Relaxed structures from a DFT study of Nb on Si's site in a stack of amorphous SiO2 between Mo(110) electrodes with 1.8 more O per nm²

They can include metastable forms and reference structures, such as a clean host or a free molecule. Learned potentials proposed many of the starting structures, and made any amorphous part.

A periodic cell (Mo80NbO88Si41), relaxed in r2SCAN:
210
Lattice="10.3305 0 0 -0.961 10.8722 0 0.6395 -0.0669 28.3016" pbc="T T T"
Mo 0.2 2.454 0.004
Mo 0.091 5.152 0.015
Mo 8.115 0.461 0.14
Mo 2.911 1.716 0.095
Mo 7.965 3.092 0.065
Mo 5.288 3.77 0.073
Mo 2.742 4.288 0.061
Mo 7.705 5.87 0.124
Mo 5.082 6.44 0.053
Mo 2.435 7.182 0.059
Mo -0.133 7.764 0.112
Mo 7.348 8.541 0.076
Mo -0.492 10.702 0.065
Mo 2.076 9.844 0.167
Mo 9.33 1.376 2.232
Mo 1.416 3.411 2.23
Mo 6.473 4.78 2.24
Mo 3.835 5.458 2.207
Mo 8.865 6.794 2.232
Mo 6.195 7.51 2.197
Mo 0.948 8.853 2.245
Mo 8.642 9.509 2.202
Mo 5.978 10.243 2.208
Mo 3.389 10.857 2.188
Mo 1.638 0.715 2.273
Mo 6.691 2.087 2.252
Mo 4.104 2.716 2.252
Mo 9.103 4.093 2.252
Mo 1.179 6.115 2.269
Mo 3.591 8.155 2.256
Mo 8.153 0.358 4.453
Mo 5.518 1.024 4.468
Mo 2.858 1.7 4.465
Mo 0.203 2.409 4.495
Mo 7.915 3.072 4.458
Mo 5.263 3.752 4.481
Mo 2.628 4.414 4.458
Mo -0.022 5.116 4.485
Mo 7.657 5.798 4.48
Mo 5.016 6.459 4.472
Mo 2.385 7.14 4.471
Mo -0.274 7.831 4.47
Mo 7.413 8.515 4.455
Mo 4.791 9.174 4.458
Mo 2.14 9.866 4.474
Mo -0.51 10.559 4.468
Mo 4.32 -0.013 6.636
Mo 1.643 0.697 6.715
Mo 9.326 1.361 6.725
Mo 6.668 2.031 6.715
Mo 4.043 2.703 6.707
Mo 1.395 3.42 6.694
Mo 6.45 4.739 6.713
Mo 3.788 5.462 6.704
Mo 1.165 6.128 6.699
Mo 8.853 6.834 6.711
Mo 6.237 7.485 6.707
Mo 3.58 8.145 6.701
Mo 0.946 8.856 6.66
Mo 8.633 9.534 6.719
Mo 5.971 10.184 6.707
Mo 9.076 4.112 6.752
Mo 8.256 0.362 8.836
Mo 2.924 1.598 8.802
Mo 5.046 6.47 8.817
Mo 4.787 9.289 8.809
Mo 2.149 9.877 8.792
Mo 5.619 1.121 8.912
Mo 5.13 3.82 8.918
Mo 2.454 4.303 8.918
Mo -0.126 5.069 8.89
Mo 2.386 7.227 8.923
Mo -0.319 7.808 8.885
Mo -0.448 10.421 8.947
Mo 0.16 2.337 8.954
Mo 7.852 3.15 8.978
Mo 7.505 5.813 9.035
Mo 7.325 8.56 8.988
O 1.856 2.684 10.071
O 9.523 3.606 10.164
O 6.25 2.628 10.423
O 9.251 6.292 10.414
O 9.858 0.754 10.478
O 3.834 6.937 10.514
Si 3.918 5.328 10.875
O 7.067 8.457 10.926
Si 1.163 8.648 10.853
Nb 6.472 4.382 11.265
O 2.348 4.993 11.362
Si 9.73 6.596 11.936
O 0.797 7.364 11.947
O 1.654 9.716 12.015
Si 9.762 0.742 12.111
O 4.898 5.079 12.163
Si 7.57 8.701 12.412
O 9.123 2.181 12.603
O -0.07 4.958 12.578
O 8.084 10.245 12.57
Si 1.636 4.619 12.728
O 7.79 4.411 12.77
O 8.637 7.463 12.76
O 0.826 0.691 12.894
O 4.037 9.877 13.047
O 1.806 3.073 13.102
Si 9.134 3.684 13.202
Si 2.454 10.064 13.352
O 6.38 8.606 13.498
O 3.145 0.749 13.838
Si 1.77 1.6 13.807
O 2.129 5.541 13.92
Si 5.19 9.483 14.118
O 2.057 9.08 14.602
O 6.681 0.034 14.698
O 9.619 3.66 14.749
O 5.777 2.565 15.215
O 1.176 1.895 15.295
O 4.516 8.567 15.262
O 4.016 4.638 15.487
Si 2.551 5.335 15.469
Si 2.987 8.384 15.747
Si 6.492 1.198 15.778
Si 0.36 3.172 15.914
O 2.59 6.839 16.039
Si 5.157 3.731 16.177
O 1.415 4.394 16.179
O 7.95 1.565 16.346
O 6.434 4.572 16.752
O 5.605 0.693 17.035
O 2.836 9.145 17.156
O 9.946 2.74 17.303
O 5.285 6.854 17.342
O 4.421 3.026 17.438
Si 8.819 1.603 17.701
Si 6.468 5.785 17.82
O 9.492 0.165 17.95
O 0.429 9.757 17.87
O 3.197 0.781 17.97
Si 4.614 1.536 18.015
O 8.007 6.259 18.055
Si 1.976 10.066 18.14
Si 4.51 6.677 18.796
Si 9.463 10.038 18.785
O 2.953 6.202 18.869
O 7.884 1.835 19.03
O 8.752 8.602 18.987
O 0.231 6.615 19.058
O 5.64 5.538 19.247
Si 8.971 7.007 19.156
O 5.281 1.601 19.482
O 4.69 8.073 19.552
O 2.388 9.744 19.65
Si 1.64 6.318 19.856
Si 6.748 1.181 20.028
O 5.836 10.425 20.092
O -0.421 10.721 20.189
O 8.418 6.61 20.618
O 1.466 4.945 20.689
Si 5.24 9.048 20.707
O 1.988 7.487 20.914
Si 2.402 9.042 21.092
O 6.465 8.312 21.448
O 6.897 1.727 21.537
O 3.921 9.257 21.658
Si 7.401 7.029 21.791
Si -0.129 10.514 21.78
O 1.257 9.707 22.009
Si 1.298 4.368 22.188
O 6.471 5.79 22.186
O 10.306 3.419 22.261
O 8.88 9.738 22.304
O 1.027 1.019 22.592
O 2.538 3.379 22.607
Si 7.344 1.579 23.078
O 8.23 7.407 23.127
O 8.92 1.259 23.154
Si 10.308 2.087 23.206
O 4.897 4.182 23.271
O 1.246 5.592 23.256
Si 5.753 5.5 23.593
Si 8.39 8.933 23.613
O 7.246 2.996 23.814
O 6.471 0.485 23.892
Si 3.558 3.522 23.854
O 4.807 6.706 24.064
O 7.039 9.367 24.393
O 9.656 9.047 24.616
O 3.962 2.233 24.747
O 10.652 2.57 24.714
O 4.338 9.113 24.733
O 6.813 5.269 24.817
Si 1.741 5.646 24.826
O 2.926 4.551 24.924
Si 5.647 10.08 24.893
O 2.421 7.133 25.065
Si 7.202 3.757 25.219
Si 4.007 7.58 25.16
O 0.432 5.083 25.667
O 8.597 3.615 26.041
O 6.01 3.129 26.139
Si 10.317 3.478 26.063
Si 9.735 8.982 26.194
Si 4.472 2.37 26.327
O 5.708 10.454 26.475
O 4.569 7.403 26.711
O 0.876 9.274 26.833
O 9.237 7.561 26.852
O 8.772 10.074 26.965
O 2.415 5.55 27.236
Mo 5.428 9.093 28.157
Mo 6.106 0.854 28.252

A periodic cell (Mo80O88Si42), relaxed in r2SCAN:
210
Lattice="10.3305 0 0 -0.961 10.8722 0 0.6395 -0.0669 28.3016" pbc="T T T"
Mo 0.252 2.446 0.006
Mo 8.012 3.093 0.046
Mo 2.789 4.288 0.041
Mo 5.127 6.435 0.022
Mo 7.393 8.544 0.035
Mo -0.446 10.682 0.047
Mo 8.172 0.462 0.122
Mo 2.962 1.711 0.095
Mo 5.331 3.767 0.05
Mo 7.748 5.863 0.102
Mo 2.465 7.19 0.052
Mo -0.102 7.763 0.065
Mo 2.112 9.851 0.145
Mo 9.384 1.377 2.214
Mo 6.743 2.092 2.228
Mo 4.154 2.723 2.236
Mo 1.463 3.419 2.216
Mo 9.156 4.098 2.229
Mo 6.526 4.784 2.214
Mo 3.886 5.458 2.182
Mo 1.227 6.126 2.241
Mo 8.923 6.804 2.196
Mo 6.247 7.512 2.177
Mo 3.644 8.161 2.221
Mo 0.996 8.866 2.226
Mo 8.696 9.518 2.174
Mo 6.03 10.244 2.184
Mo 3.436 10.86 2.166
Mo 1.689 0.719 2.265
Mo 8.202 0.369 4.435
Mo 5.568 1.039 4.444
Mo 2.914 1.705 4.449
Mo 7.974 3.077 4.444
Mo 2.68 4.428 4.444
Mo 7.718 5.8 4.438
Mo 5.067 6.476 4.435
Mo 2.444 7.151 4.441
Mo -0.209 7.84 4.444
Mo 7.476 8.522 4.421
Mo 4.84 9.19 4.428
Mo 0.259 2.423 4.476
Mo 5.318 3.76 4.463
Mo 0.033 5.131 4.471
Mo 2.198 9.874 4.452
Mo -0.458 10.573 4.455
Mo 4.379 0.016 6.626
Mo 6.286 7.509 6.621
Mo 1.015 8.862 6.642
Mo 1.688 0.724 6.703
Mo 9.392 1.392 6.73
Mo 6.745 2.059 6.707
Mo 4.096 2.74 6.706
Mo 1.463 3.419 6.688
Mo 9.142 4.115 6.709
Mo 6.51 4.754 6.657
Mo 3.848 5.469 6.679
Mo 1.227 6.128 6.715
Mo 8.9 6.844 6.672
Mo 3.641 8.154 6.68
Mo 8.689 9.552 6.701
Mo 6.05 10.196 6.663
Mo 5.597 0.99 8.775
Mo 2.973 1.621 8.787
Mo -0.021 5.082 8.822
Mo 7.708 5.907 8.788
Mo 5.149 6.45 8.755
Mo 4.847 9.256 8.77
Mo 2.195 9.892 8.769
Mo 8.249 0.448 8.858
Mo 0.182 2.533 8.938
Mo 7.852 3.075 8.913
Mo 2.494 7.257 8.943
Mo -0.239 7.877 8.854
Mo -0.401 10.39 8.903
Mo 5.238 3.907 8.951
Mo 2.603 4.339 8.961
Mo 7.367 8.561 8.958
O 1.858 2.704 10.043
O 9.347 6.277 10.318
O 9.824 0.676 10.389
O 4.116 6.931 10.535
O 6.447 3.182 10.596
Si 1.199 8.715 10.824
Si 4.264 5.322 10.925
O 7.076 8.446 10.885
O 2.688 4.982 11.355
Si 9.793 6.515 11.899
O 0.673 7.597 11.916
O 1.752 9.857 11.866
Si 9.783 0.588 12.032
Si 6.519 3.915 12.055
O 5.28 4.958 12.191
O 8.098 4.425 12.286
O 0.226 5.151 12.424
Si 7.608 8.57 12.392
O 8.371 10.002 12.53
O 0.904 0.83 12.635
O 8.888 1.812 12.579
Si 1.774 4.7 12.662
O 8.573 7.267 12.693
O 4.044 9.898 13.031
O 1.956 3.152 13.075
Si 8.352 3.134 13.331
Si 2.451 10.105 13.288
O 6.707 2.903 13.354
O 6.401 8.653 13.476
Si 1.764 1.67 13.688
O 3.098 0.754 13.832
O 2.375 5.575 13.865
Si 5.123 9.381 14.128
O 1.98 9.033 14.433
O 9.232 3.455 14.65
O 5.484 10.725 14.964
O 1.002 1.898 15.116
O 4.383 8.311 15.095
O 5.337 2.345 15.504
Si 2.381 5.321 15.458
Si 2.848 8.319 15.618
Si 0.107 3.122 15.73
O 3.755 4.536 15.812
O 1.073 4.434 15.905
Si 6.242 1.071 15.978
O 2.348 6.833 16.049
O 7.731 1.563 16.347
Si 4.901 3.598 16.438
O 6.271 4.407 16.851
O 2.759 9.254 16.934
O 9.818 2.67 17.18
O 5.232 6.75 17.344
O 5.555 0.61 17.375
Si 8.69 1.563 17.64
O 0.327 9.817 17.698
O 4.281 2.961 17.795
O 9.334 0.102 17.86
Si 6.397 5.673 17.854
O 7.95 6.133 18.062
Si 1.88 9.97 18.064
O 3.148 0.67 18.289
Si 4.542 1.464 18.328
Si 9.371 10.002 18.652
Si 4.46 6.624 18.804
O 8.724 8.531 18.839
O 2.9 6.162 18.904
O 7.831 1.806 19.02
O 0.187 6.557 19.093
Si 8.922 6.949 19.116
O 5.582 5.498 19.299
O 4.682 8.042 19.506
O 2.175 9.269 19.469
O 5.26 1.55 19.772
Si 1.589 6.233 19.898
Si 6.792 1.116 20.088
O 5.855 10.359 20.096
O 9.802 10.666 20.079
O 8.354 6.652 20.594
O 1.394 4.833 20.691
Si 5.184 9.009 20.684
Si 2.301 8.897 21.021
O 1.963 7.312 21.052
O 6.342 8.253 21.512
O 3.808 9.267 21.54
O 7.142 1.618 21.573
Si -0.215 10.479 21.666
Si 7.359 7.017 21.796
O 1.16 9.651 21.87
Si 1.262 4.3 22.208
O 6.509 5.728 22.208
O 8.791 9.743 22.247
O 10.267 3.36 22.339
O 0.984 0.972 22.496
O 2.518 3.323 22.619
Si 7.416 1.523 23.145
O 8.22 7.408 23.112
Si 10.352 2.02 23.268
O 4.889 4.152 23.253
O 1.228 5.532 23.27
O 8.969 1.198 23.428
Si 5.764 5.451 23.599
Si 8.371 8.938 23.584
O 7.239 2.979 23.786
Si 3.559 3.485 23.845
O 6.461 0.464 23.909
O 4.83 6.671 24.063
O 7.033 9.341 24.401
O 9.658 9.084 24.562
O 3.984 2.205 24.744
O 0.484 2.522 24.745
O 4.335 9.084 24.719
O 6.807 5.218 24.842
Si 1.758 5.612 24.821
O 2.945 4.52 24.921
Si 5.641 10.049 24.891
O 2.436 7.1 25.048
Si 4.022 7.547 25.148
Si 7.238 3.708 25.207
O 0.468 5.051 25.701
O 8.655 3.541 25.985
O 6.07 3.047 26.143
Si 10.373 3.43 26.063
Si 9.773 9.001 26.14
Si 4.5 2.349 26.315
O 5.704 10.43 26.472
O 4.595 7.39 26.699
O 9.287 7.576 26.802
O 0.916 9.283 26.78
O 8.82 10.085 26.937
O 2.467 5.55 27.224
Mo 5.498 9.083 28.144
Mo 6.16 0.853 28.23
Mo 0.769 5.073 28.277
